Relaxed structures from a DFT study of interstitial B at the Σ5 (210)[001] symmetric tilt grain boundary in CsCl-type RuAl

They can include metastable forms and reference structures, such as a clean host or a free molecule. Learned potentials proposed many of the starting structures, and made any amorphous part.

A periodic cell (Al102BRu102), relaxed in r2SCAN with the first 36 atoms held:
205
Lattice="8.9491 0 0 0 13.3405 0 0 0 23.1187" pbc="T T T"
Al 1.492 8.792 0.239
Al 4.475 8.792 0.239
Al 7.458 8.792 0.239
Ru 0 10.866 0.193
Ru 2.983 10.866 0.193
Ru 5.966 10.866 0.193
Al 1.492 2.019 0.323
Al 4.475 2.019 0.323
Al 7.458 2.019 0.323
Ru 0 4.009 0.529
Ru 2.983 4.009 0.529
Ru 5.966 4.009 0.529
Al 1.492 5.805 1.626
Al 4.475 5.805 1.626
Al 7.458 5.805 1.626
Al 1.492 12.457 1.63
Al 4.475 12.457 1.63
Al 7.458 12.457 1.63
Ru 0 7.885 1.984
Ru 2.983 7.885 1.984
Ru 5.966 7.885 1.984
Al 1.492 3.628 21.249
Al 4.475 3.628 21.249
Al 7.458 3.628 21.249
Ru 0 8.159 21.508
Ru 2.983 8.159 21.508
Ru 5.966 8.159 21.508
Ru 0 1.497 21.608
Ru 2.983 1.497 21.608
Ru 5.966 1.497 21.608
Al 1.492 12.789 22.153
Al 4.475 12.789 22.153
Al 7.458 12.789 22.153
Ru 1.492 6.187 22.344
Ru 4.475 6.187 22.344
Ru 7.458 6.187 22.344
Ru 0 1.162 2.047
Ru 2.984 1.164 2.049
Ru 5.966 1.164 2.049
Al 1.492 3.214 2.71
Al 4.475 3.214 2.71
Al 7.458 3.214 2.71
Al 1.491 9.86 2.733
Al 4.475 9.859 2.733
Al 7.459 9.86 2.732
Ru 0.001 5.157 3.458
Ru 2.984 5.159 3.459
Ru 5.966 5.16 3.459
Ru 0 11.793 3.457
Ru 2.983 11.793 3.455
Ru 5.967 11.793 3.455
Al 1.498 7.199 4.046
Al 7.452 7.199 4.046
Al 1.491 0.486 4.09
Al 4.475 0.484 4.092
Al 7.458 0.486 4.09
Al 4.475 7.196 4.054
Ru 0.001 2.48 4.698
Ru 2.984 2.479 4.7
Ru 5.966 2.479 4.7
Ru 0 9.159 4.714
Ru 2.983 9.163 4.715
Ru 5.967 9.163 4.715
Al 1.493 4.442 5.441
Al 4.475 4.448 5.439
Al 7.457 4.442 5.441
Al 1.494 11.104 5.506
Al 4.475 11.109 5.499
Al 7.456 11.104 5.506
Ru 0.001 6.493 6.018
Ru 2.979 6.494 6.039
Ru 5.97 6.493 6.039
Ru 0.001 13.126 6.071
Ru 2.981 13.125 6.073
Ru 5.969 13.125 6.073
Al 1.488 1.805 6.695
Al 4.475 1.799 6.693
Al 7.462 1.805 6.694
Al 1.493 8.493 6.694
Al 4.475 8.475 6.687
Al 7.456 8.492 6.694
Ru 0 3.777 7.426
Ru 2.986 3.773 7.425
Ru 5.963 3.773 7.425
Ru 0 10.414 7.516
Ru 3 10.392 7.524
Ru 5.95 10.392 7.524
Al 1.495 5.787 7.949
Al 4.475 5.798 7.941
Al 7.454 5.787 7.949
Al 1.49 12.462 8.037
Al 4.475 12.477 8.031
Al 7.46 12.462 8.037
Ru 0 1.139 8.725
Ru 2.977 1.151 8.72
Ru 5.973 1.151 8.72
Ru 0 7.719 8.742
Ru 3.007 7.761 8.793
Ru 5.942 7.761 8.793
Al 4.475 3.048 9.45
Al 1.468 3.072 9.452
Al 7.481 3.072 9.453
Al 1.531 9.738 9.581
Al 7.419 9.738 9.581
Al 4.474 9.703 9.697
Ru 2.995 5.138 9.918
Ru 5.956 5.138 9.917
Ru 0.001 5.18 9.954
Ru 2.986 11.83 10.042
Ru 5.964 11.831 10.042
Ru 0 11.822 10.077
Al 1.494 0.539 10.597
Al 4.475 0.542 10.59
Al 7.457 0.539 10.597
B 0.001 8.363 10.607
Ru 4.474 7.119 10.784
Ru 1.658 7.103 10.875
Ru 7.291 7.103 10.875
Ru 0 2.462 11.742
Ru 2.981 2.463 11.736
Ru 5.968 2.463 11.736
Al 1.488 4.533 11.793
Al 4.475 4.529 11.791
Al 7.462 4.533 11.793
Al 1.518 11.338 11.899
Al 7.431 11.338 11.899
Al 4.475 11.355 11.893
Ru 3.01 9.37 12.14
Ru 5.939 9.37 12.14
Ru 8.948 9.39 12.262
Al 1.487 0.894 13.197
Al 4.474 0.905 13.192
Al 7.461 0.894 13.197
Al 4.475 7.555 13.195
Al 1.517 7.558 13.252
Al 7.432 7.558 13.252
Ru 2.978 5.478 13.524
Ru 5.971 5.478 13.524
Ru 0 5.469 13.552
Ru 0 12.183 13.622
Ru 2.988 12.201 13.632
Ru 5.96 12.201 13.632
Al 1.494 3.496 14.303
Al 4.475 3.5 14.304
Al 7.456 3.496 14.303
Al 4.475 10.145 14.295
Al 1.533 10.153 14.329
Al 7.416 10.153 14.329
Ru 0 1.559 15.032
Ru 2.982 1.559 15.029
Ru 5.966 1.559 15.028
Ru 0 8.196 15.058
Ru 2.999 8.186 15.064
Ru 5.95 8.185 15.064
Al 1.49 6.148 15.63
Al 4.475 6.137 15.618
Al 7.46 6.148 15.63
Al 1.489 12.862 15.665
Al 4.475 12.87 15.669
Al 7.46 12.862 15.665
Ru 0.001 4.182 16.286
Ru 2.983 4.183 16.284
Ru 5.967 4.183 16.284
Ru 0 10.868 16.285
Ru 2.991 10.87 16.294
Ru 5.958 10.87 16.294
Al 1.492 8.896 17.03
Al 4.475 8.897 17.041
Al 7.457 8.896 17.03
Al 1.492 2.242 17.088
Al 4.475 2.24 17.086
Al 7.458 2.242 17.088
Ru 0 0.221 17.646
Ru 2.982 0.219 17.646
Ru 5.967 0.219 17.646
Ru 0.001 6.843 17.625
Ru 2.984 6.841 17.62
Ru 5.966 6.841 17.62
Al 1.492 4.851 18.265
Al 4.475 4.851 18.265
Al 7.459 4.851 18.265
Al 1.489 11.533 18.27
Al 4.475 11.535 18.28
Al 7.46 11.532 18.27
Ru 0 9.55 19.013
Ru 2.981 9.551 19.014
Ru 5.969 9.552 19.014
Ru 0.001 2.949 19.116
Ru 2.985 2.948 19.116
Ru 5.966 2.948 19.116
Al 1.493 7.521 19.532
Al 4.475 7.522 19.532
Al 7.457 7.521 19.532
Al 1.491 0.866 19.602
Al 4.475 0.865 19.601
Al 7.458 0.866 19.602
Ru 0 12.178 20.29
Ru 2.982 12.178 20.29
Ru 5.967 12.178 20.29
Ru 0 5.553 20.366
Ru 2.984 5.553 20.366
Ru 5.966 5.553 20.366
Al 1.491 10.261 21.03
Al 4.475 10.261 21.029
Al 7.459 10.261 21.03

A periodic cell (Al102BRu102), relaxed in r2SCAN with the first 36 atoms held:
205
Lattice="8.9491 0 0 0 13.3405 0 0 0 23.1187" pbc="T T T"
Al 1.492 8.792 0.239
Al 4.475 8.792 0.239
Al 7.458 8.792 0.239
Ru 0 10.866 0.193
Ru 2.983 10.866 0.193
Ru 5.966 10.866 0.193
Al 1.492 2.019 0.323
Al 4.475 2.019 0.323
Al 7.458 2.019 0.323
Ru 0 4.009 0.529
Ru 2.983 4.009 0.529
Ru 5.966 4.009 0.529
Al 1.492 5.805 1.626
Al 4.475 5.805 1.626
Al 7.458 5.805 1.626
Al 1.492 12.457 1.63
Al 4.475 12.457 1.63
Al 7.458 12.457 1.63
Ru 0 7.885 1.984
Ru 2.983 7.885 1.984
Ru 5.966 7.885 1.984
Al 1.492 3.628 21.249
Al 4.475 3.628 21.249
Al 7.458 3.628 21.249
Ru 0 8.159 21.508
Ru 2.983 8.159 21.508
Ru 5.966 8.159 21.508
Ru 0 1.497 21.608
Ru 2.983 1.497 21.608
Ru 5.966 1.497 21.608
Al 1.492 12.789 22.153
Al 4.475 12.789 22.153
Al 7.458 12.789 22.153
Ru 1.492 6.187 22.344
Ru 4.475 6.187 22.344
Ru 7.458 6.187 22.344
Ru 0 1.167 2.044
Ru 2.983 1.167 2.044
Ru 5.966 1.166 2.04
Al 1.492 3.219 2.709
Al 4.477 3.22 2.708
Al 7.456 3.22 2.708
Al 1.492 9.853 2.747
Al 4.475 9.848 2.752
Al 7.458 9.848 2.752
Ru 2.986 11.793 3.446
Ru 5.966 11.79 3.442
Ru 8.947 11.793 3.445
Ru 0.001 5.164 3.463
Ru 2.983 5.164 3.463
Ru 5.966 5.167 3.465
Al 1.492 0.494 4.076
Al 4.49 0.497 4.069
Al 7.443 0.497 4.069
Al 1.492 7.199 4.06
Al 4.472 7.199 4.061
Al 7.46 7.199 4.061
Ru 2.987 2.487 4.694
Ru 5.967 2.49 4.698
Ru 8.946 2.487 4.694
Ru 5.967 9.149 4.736
Ru 0.002 9.162 4.741
Ru 2.982 9.162 4.741
Al 1.492 4.449 5.445
Al 4.474 4.45 5.447
Al 7.458 4.449 5.447
Al 1.492 11.126 5.465
Al 4.504 11.109 5.481
Al 7.429 11.109 5.481
Ru 3.012 13.14 6.026
Ru 8.921 13.14 6.026
Ru -0.001 6.486 6.052
Ru 2.983 6.486 6.052
Ru 5.966 6.487 6.055
Ru 5.966 13.136 6.067
Al 1.492 1.831 6.678
Al 4.478 1.816 6.693
Al 7.455 1.816 6.693
Al 1.492 8.45 6.718
Al 4.477 8.453 6.727
Al 7.455 8.453 6.727
Ru 0 3.781 7.435
Ru 2.983 3.781 7.435
Ru 5.966 3.78 7.431
Ru 0.009 10.408 7.489
Ru 2.974 10.409 7.489
Ru 5.966 10.38 7.561
Al 1.492 12.738 7.899
Al 1.492 5.798 7.971
Al 4.477 5.796 7.971
Al 7.455 5.796 7.971
Al 4.479 12.477 8.021
Al 7.454 12.477 8.02
Ru 5.966 1.139 8.721
Ru 3.005 1.165 8.738
Ru 8.928 1.165 8.738
Ru 2.986 7.721 8.843
Ru 8.946 7.721 8.843
Ru 5.966 7.754 8.836
B 1.492 10.864 8.761
Al 1.492 3.052 9.45
Al 4.498 3.059 9.459
Al 7.435 3.059 9.46
Al 4.48 9.655 9.71
Al 7.452 9.654 9.71
Ru 2.993 5.12 9.952
Ru 5.967 5.15 9.956
Ru 8.94 5.119 9.952
Ru 0.039 11.759 10.012
Ru 2.945 11.758 10.012
Ru 5.967 11.806 10.044
Al 1.492 9.307 10.175
Al 1.492 0.52 10.591
Al 4.486 0.513 10.598
Al 7.446 0.513 10.598
Ru 4.476 7.092 10.822
Ru 7.456 7.091 10.823
Ru 1.49 6.965 10.91
Ru 2.989 2.421 11.718
Ru 5.966 2.441 11.74
Ru 8.943 2.421 11.718
Al 1.492 4.456 11.811
Al 4.477 4.507 11.814
Al 7.457 4.507 11.814
Al 1.492 11.336 11.935
Al 4.481 11.317 11.896
Al 7.452 11.316 11.896
Ru 5.966 9.315 12.099
Ru 3.011 9.358 12.195
Ru 8.921 9.358 12.194
Al 1.491 0.884 13.198
Al 4.476 0.89 13.201
Al 7.456 0.89 13.201
Al 4.471 7.525 13.211
Al 7.462 7.525 13.211
Al 1.492 7.553 13.236
Ru 0.009 5.449 13.54
Ru 2.975 5.449 13.54
Ru 5.967 5.448 13.552
Ru 2.993 12.181 13.635
Ru 5.966 12.185 13.62
Ru 8.939 12.181 13.635
Al 1.492 3.484 14.34
Al 4.473 3.486 14.328
Al 7.46 3.486 14.328
Al 1.492 10.129 14.312
Al 4.486 10.128 14.306
Al 7.446 10.128 14.306
Ru 0 1.544 15.035
Ru 2.982 1.544 15.035
Ru 5.966 1.546 15.036
Ru 5.966 8.169 15.045
Ru 2.987 8.174 15.06
Ru 8.946 8.174 15.06
Al 1.492 6.136 15.633
Al 4.473 6.134 15.628
Al 7.461 6.134 15.628
Al 1.492 12.848 15.666
Al 4.477 12.851 15.67
Al 7.455 12.851 15.67
Ru 0 4.174 16.301
Ru 2.985 4.174 16.301
Ru 5.967 4.173 16.3
Ru 2.985 10.855 16.287
Ru 5.966 10.856 16.284
Ru 8.948 10.855 16.287
Al 1.492 8.884 17.03
Al 4.479 8.883 17.027
Al 7.455 8.883 17.027
Al 1.492 2.231 17.092
Al 4.475 2.231 17.093
Al 7.458 2.231 17.093
Ru 0 0.209 17.647
Ru 2.982 0.208 17.647
Ru 5.966 0.208 17.648
Ru 0 6.833 17.626
Ru 2.985 6.833 17.626
Ru 5.967 6.833 17.622
Al 1.492 4.845 18.275
Al 4.476 4.845 18.276
Al 7.457 4.845 18.276
Al 1.492 11.523 18.271
Al 4.475 11.524 18.272
Al 7.458 11.524 18.272
Ru 0 9.545 19.01
Ru 2.984 9.545 19.011
Ru 5.967 9.545 19.01
Ru 0.001 2.941 19.12
Ru 2.984 2.941 19.12
Ru 5.967 2.94 19.12
Al 1.492 7.518 19.534
Al 4.476 7.518 19.533
Al 7.457 7.518 19.533
Al 1.492 0.859 19.603
Al 4.474 0.859 19.603
Al 7.458 0.858 19.603
Ru 0.001 12.174 20.29
Ru 2.983 12.174 20.29
Ru 5.966 12.174 20.29
Ru 0.001 5.551 20.369
Ru 2.983 5.551 20.369
Ru 5.966 5.552 20.368
Al 1.492 10.258 21.029
Al 4.475 10.259 21.029
Al 7.458 10.259 21.029

A periodic cell (Al102BRu102), relaxed in r2SCAN with the first 36 atoms held:
205
Lattice="8.9491 0 0 0 13.3405 0 0 0 23.1187" pbc="T T T"
Al 1.492 8.792 0.239
Al 4.475 8.792 0.239
Al 7.458 8.792 0.239
Ru 0 10.866 0.193
Ru 2.983 10.866 0.193
Ru 5.966 10.866 0.193
Al 1.492 2.019 0.323
Al 4.475 2.019 0.323
Al 7.458 2.019 0.323
Ru 0 4.009 0.529
Ru 2.983 4.009 0.529
Ru 5.966 4.009 0.529
Al 1.492 5.805 1.626
Al 4.475 5.805 1.626
Al 7.458 5.805 1.626
Al 1.492 12.457 1.63
Al 4.475 12.457 1.63
Al 7.458 12.457 1.63
Ru 0 7.885 1.984
Ru 2.983 7.885 1.984
Ru 5.966 7.885 1.984
Al 1.492 3.628 21.249
Al 4.475 3.628 21.249
Al 7.458 3.628 21.249
Ru 0 8.159 21.508
Ru 2.983 8.159 21.508
Ru 5.966 8.159 21.508
Ru 0 1.497 21.608
Ru 2.983 1.497 21.608
Ru 5.966 1.497 21.608
Al 1.492 12.789 22.153
Al 4.475 12.789 22.153
Al 7.458 12.789 22.153
Ru 1.492 6.187 22.344
Ru 4.475 6.187 22.344
Ru 7.458 6.187 22.344
Ru 0 1.164 2.044
Ru 2.983 1.164 2.044
Ru 5.966 1.164 2.044
Al 1.491 3.222 2.701
Al 4.475 3.22 2.705
Al 7.459 3.222 2.701
Al 1.493 9.857 2.735
Al 4.475 9.856 2.736
Al 7.456 9.857 2.735
Ru 0 5.166 3.461
Ru 2.983 5.166 3.461
Ru 5.966 5.167 3.461
Ru 0 11.787 3.453
Ru 2.984 11.789 3.455
Ru 5.966 11.789 3.455
Al 1.49 0.488 4.079
Al 4.475 0.49 4.079
Al 7.459 0.488 4.079
Al 1.493 7.194 4.06
Al 4.475 7.194 4.058
Al 7.456 7.194 4.06
Ru 0 2.488 4.685
Ru 2.978 2.489 4.684
Ru 5.972 2.489 4.684
Ru 0.001 9.158 4.715
Ru 2.984 9.158 4.72
Ru 5.966 9.158 4.72
Al 1.492 4.459 5.439
Al 4.475 4.457 5.438
Al 7.457 4.459 5.439
Al 1.494 11.093 5.509
Al 4.475 11.093 5.512
Al 7.455 11.094 5.509
Ru 0 6.498 6.052
Ru 2.987 6.497 6.056
Ru 5.962 6.497 6.056
Ru 0.001 13.116 6.052
Ru 2.982 13.122 6.051
Ru 5.968 13.122 6.051
Al 4.475 1.825 6.637
Al 1.481 1.816 6.667
Al 7.469 1.816 6.666
Al 1.493 8.474 6.701
Al 4.475 8.48 6.71
Al 7.456 8.475 6.701
Ru 0 3.8 7.421
Ru 2.984 3.794 7.42
Ru 5.965 3.794 7.42
Ru 0 10.371 7.541
Ru 2.977 10.375 7.542
Ru 5.972 10.376 7.542
Al 1.495 5.814 7.971
Al 4.475 5.814 7.987
Al 7.455 5.814 7.971
Al 1.491 12.462 8.005
Al 4.475 12.451 8.001
Al 7.459 12.462 8.005
Ru 3.013 1.16 8.64
Ru 5.938 1.161 8.64
Ru 0 1.151 8.673
Ru 0 7.776 8.814
Ru 2.974 7.778 8.825
Ru 5.974 7.778 8.824
Al 1.49 3.063 9.415
Al 4.475 3.088 9.435
Al 7.46 3.063 9.416
Al 1.471 9.71 9.703
Al 4.475 9.68 9.705
Al 7.478 9.71 9.702
Ru 0.001 5.151 9.953
Ru 2.967 5.16 9.963
Ru 5.984 5.16 9.963
Ru 2.996 11.804 10.017
Ru 5.954 11.804 10.017
Ru 0 11.927 10.05
Al 1.635 0.542 10.488
Al 4.475 0.529 10.545
Al 7.314 0.542 10.488
Ru 1.47 7.121 10.805
Ru 4.475 7.12 10.8
Ru 7.477 7.122 10.805
Ru 0 2.17 11.597
Ru 2.99 2.45 11.68
Ru 5.959 2.45 11.68
Al 1.453 4.466 11.81
Al 4.475 4.526 11.8
Al 7.497 4.467 11.81
B 0 13.208 11.833
Al 4.475 11.348 11.891
Al 1.494 11.361 11.898
Al 7.455 11.362 11.898
Ru -0.001 9.375 12.091
Ru 2.978 9.356 12.083
Ru 5.971 9.356 12.084
Al 1.531 0.892 13.2
Al 4.474 0.891 13.178
Al 7.418 0.892 13.2
Al 1.489 7.563 13.189
Al 4.475 7.554 13.181
Al 7.46 7.563 13.189
Ru 0.001 5.488 13.545
Ru 2.971 5.463 13.523
Ru 5.979 5.463 13.524
Ru 0 12.207 13.692
Ru 2.993 12.172 13.653
Ru 5.955 12.173 13.652
Al 4.475 3.504 14.318
Al 1.499 10.128 14.287
Al 4.475 10.124 14.28
Al 7.45 10.128 14.288
Al 1.498 3.506 14.352
Al 7.452 3.507 14.352
Ru 0 1.557 15.04
Ru 2.99 1.553 15.036
Ru 5.959 1.553 15.035
Ru 0 8.2 15.043
Ru 2.985 8.182 15.029
Ru 5.964 8.181 15.03
Al 4.475 6.145 15.604
Al 1.496 6.152 15.617
Al 7.455 6.152 15.617
Al 1.499 12.858 15.695
Al 4.475 12.856 15.682
Al 7.45 12.858 15.694
Ru 0.001 4.19 16.3
Ru 2.989 4.185 16.298
Ru 5.961 4.185 16.298
Ru 0 10.834 16.306
Ru 2.982 10.852 16.285
Ru 5.968 10.852 16.285
Al 1.505 8.876 17.025
Al 4.475 8.885 17.018
Al 7.445 8.876 17.025
Al 1.493 2.239 17.092
Al 4.475 2.237 17.093
Al 7.456 2.239 17.091
Ru 0 6.84 17.615
Ru 2.988 6.836 17.615
Ru 5.962 6.836 17.615
Ru 0 0.21 17.653
Ru 2.985 0.213 17.656
Ru 5.964 0.213 17.656
Al 1.494 4.853 18.273
Al 4.475 4.85 18.278
Al 7.457 4.853 18.273
Al 1.498 11.526 18.277
Al 4.475 11.522 18.271
Al 7.451 11.526 18.276
Ru 0 9.542 19.017
Ru 2.984 9.544 19.012
Ru 5.966 9.544 19.012
Ru 0.001 2.945 19.117
Ru 2.983 2.946 19.118
Ru 5.968 2.946 19.118
Al 1.494 7.516 19.528
Al 4.475 7.518 19.53
Al 7.456 7.516 19.528
Al 1.491 0.862 19.605
Al 4.475 0.864 19.607
Al 7.458 0.863 19.605
Ru 0.001 12.172 20.292
Ru 2.985 12.175 20.292
Ru 5.966 12.175 20.292
Ru 0 5.557 20.364
Ru 2.983 5.554 20.368
Ru 5.967 5.554 20.368
Al 1.494 10.26 21.031
Al 4.475 10.258 21.03
Al 7.456 10.26 21.031

A periodic cell (Al102BRu102), relaxed in r2SCAN with the first 36 atoms held:
205
Lattice="8.9491 0 0 0 13.3405 0 0 0 23.1187" pbc="T T T"
Al 1.492 8.792 0.239
Al 4.475 8.792 0.239
Al 7.458 8.792 0.239
Ru 0 10.866 0.193
Ru 2.983 10.866 0.193
Ru 5.966 10.866 0.193
Al 1.492 2.019 0.323
Al 4.475 2.019 0.323
Al 7.458 2.019 0.323
Ru 0 4.009 0.529
Ru 2.983 4.009 0.529
Ru 5.966 4.009 0.529
Al 1.492 5.805 1.626
Al 4.475 5.805 1.626
Al 7.458 5.805 1.626
Al 1.492 12.457 1.63
Al 4.475 12.457 1.63
Al 7.458 12.457 1.63
Ru 0 7.885 1.984
Ru 2.983 7.885 1.984
Ru 5.966 7.885 1.984
Al 1.492 3.628 21.249
Al 4.475 3.628 21.249
Al 7.458 3.628 21.249
Ru 0 8.159 21.508
Ru 2.983 8.159 21.508
Ru 5.966 8.159 21.508
Ru 0 1.497 21.608
Ru 2.983 1.497 21.608
Ru 5.966 1.497 21.608
Al 1.492 12.789 22.153
Al 4.475 12.789 22.153
Al 7.458 12.789 22.153
Ru 1.492 6.187 22.344
Ru 4.475 6.187 22.344
Ru 7.458 6.187 22.344
Ru 0.001 1.169 2.048
Ru 2.983 1.169 2.048
Ru 5.966 1.169 2.047
Al 1.492 3.228 2.709
Al 4.475 3.227 2.71
Al 7.458 3.227 2.71
Al 1.492 9.843 2.759
Al 4.475 9.841 2.76
Al 7.458 9.841 2.76
Ru 0 11.788 3.441
Ru 2.984 11.788 3.441
Ru 5.966 11.79 3.436
Ru 0 5.18 3.475
Ru 2.984 5.18 3.475
Ru 5.966 5.176 3.472
Al 1.492 0.492 4.081
Al 4.476 0.494 4.079
Al 7.457 0.494 4.079
Al 1.492 7.202 4.072
Al 4.474 7.196 4.079
Al 7.458 7.196 4.079
Ru 0 2.494 4.694
Ru 2.984 2.494 4.694
Ru 5.967 2.494 4.695
Ru 5.967 9.143 4.749
Ru 0.001 9.152 4.752
Ru 2.984 9.152 4.751
Al 1.492 4.468 5.449
Al 4.471 4.469 5.454
Al 7.461 4.469 5.454
Al 1.492 11.121 5.47
Al 4.503 11.121 5.457
Al 7.43 11.121 5.457
Ru 2.99 13.136 6.045
Ru 8.943 13.136 6.045
Ru 0.011 6.513 6.095
Ru 2.972 6.513 6.095
Ru 5.966 6.505 6.096
Ru 5.966 13.144 6.052
Al 1.492 1.812 6.682
Al 4.47 1.824 6.682
Al 7.463 1.824 6.682
Al 1.492 8.496 6.786
Al 4.464 8.465 6.775
Al 7.468 8.465 6.775
Ru 0.01 3.796 7.427
Ru 2.973 3.796 7.427
Ru 5.966 3.795 7.423
Ru 3.038 10.445 7.431
Ru 8.894 10.446 7.431
Ru 5.967 10.392 7.516
Al 4.451 5.835 8.007
Al 7.481 5.835 8.007
Al 1.492 5.853 8.029
Al 1.492 12.489 7.992
Al 4.488 12.473 8.008
Al 7.445 12.474 8.009
Ru 2.988 1.129 8.692
Ru 5.966 1.135 8.685
Ru 8.945 1.129 8.692
Ru 5.966 7.764 8.912
Ru 0.044 7.819 9.06
Ru 2.937 7.82 9.06
Al 1.492 10.062 9.23
Al 1.492 3.011 9.417
Al 4.472 3.008 9.427
Al 7.461 3.008 9.427
Al 4.492 9.745 9.618
Al 7.441 9.745 9.618
Ru 5.967 5.053 9.915
Ru 3.001 5.046 9.954
Ru 8.932 5.045 9.953
Ru 5.966 11.828 10.035
Ru 3.006 11.868 10.049
Ru 8.927 11.868 10.049
Al 1.492 0.515 10.571
Al 4.5 0.519 10.574
Al 7.433 0.519 10.574
B 1.49 8.57 10.647
Ru 4.577 6.968 10.893
Ru 7.354 6.967 10.894
Ru 1.491 6.714 11.094
Ru 3.001 2.347 11.687
Ru 8.931 2.347 11.687
Ru 5.966 2.401 11.718
Al 1.492 4.294 11.83
Al 4.479 4.444 11.81
Al 7.455 4.443 11.81
Al 1.492 11.279 11.843
Al 4.488 11.287 11.875
Al 7.444 11.287 11.875
Ru 0.012 9.27 11.973
Ru 2.97 9.269 11.974
Ru 5.966 9.3 12.044
Al 4.481 0.848 13.188
Al 7.451 0.848 13.188
Al 1.492 0.853 13.182
Al 4.47 7.539 13.213
Al 7.463 7.539 13.213
Al 1.492 7.542 13.294
Ru 0.018 5.428 13.525
Ru 2.966 5.427 13.525
Ru 5.967 5.449 13.524
Ru 0.002 12.133 13.591
Ru 2.981 12.132 13.591
Ru 5.966 12.144 13.612
Al 4.477 3.471 14.335
Al 7.456 3.471 14.335
Al 1.492 10.12 14.281
Al 4.495 10.118 14.295
Al 7.438 10.118 14.295
Al 1.492 3.467 14.38
Ru 2.984 1.516 15.019
Ru 5.966 1.522 15.023
Ru 8.948 1.516 15.019
Ru 2.994 8.182 15.049
Ru 5.966 8.163 15.04
Ru 8.939 8.182 15.049
Al 1.492 6.121 15.636
Al 4.473 6.12 15.615
Al 7.461 6.121 15.616
Al 1.492 12.827 15.649
Al 4.472 12.829 15.654
Al 7.46 12.829 15.654
Ru 2.99 4.162 16.303
Ru 5.967 4.163 16.296
Ru 8.944 4.162 16.303
Ru -0.001 10.843 16.271
Ru 2.984 10.843 16.271
Ru 5.966 10.847 16.284
Al 1.492 8.88 17.028
Al 4.482 8.88 17.031
Al 7.451 8.88 17.031
Al 1.492 2.219 17.083
Al 4.476 2.217 17.083
Al 7.457 2.218 17.083
Ru 0.001 0.199 17.638
Ru 2.982 0.199 17.638
Ru 5.966 0.197 17.639
Ru 2.987 6.833 17.615
Ru 5.967 6.827 17.614
Ru 8.947 6.833 17.615
Al 1.492 4.844 18.272
Al 4.477 4.842 18.274
Al 7.457 4.842 18.274
Al 1.492 11.517 18.263
Al 4.471 11.518 18.267
Al 7.461 11.518 18.267
Ru 0.001 9.542 19.009
Ru 2.984 9.542 19.009
Ru 5.967 9.543 19.012
Ru 0.001 2.936 19.115
Ru 2.984 2.935 19.115
Ru 5.967 2.934 19.115
Al 1.492 7.513 19.528
Al 4.476 7.514 19.529
Al 7.457 7.514 19.529
Al 1.492 0.855 19.598
Al 4.474 0.854 19.597
Al 7.458 0.854 19.597
Ru 0.001 12.172 20.288
Ru 2.983 12.172 20.288
Ru 5.967 12.172 20.288
Ru 5.966 5.55 20.367
Ru 0.001 5.55 20.366
Ru 2.983 5.55 20.366
Al 1.492 10.258 21.029
Al 4.474 10.259 21.03
Al 7.459 10.259 21.03
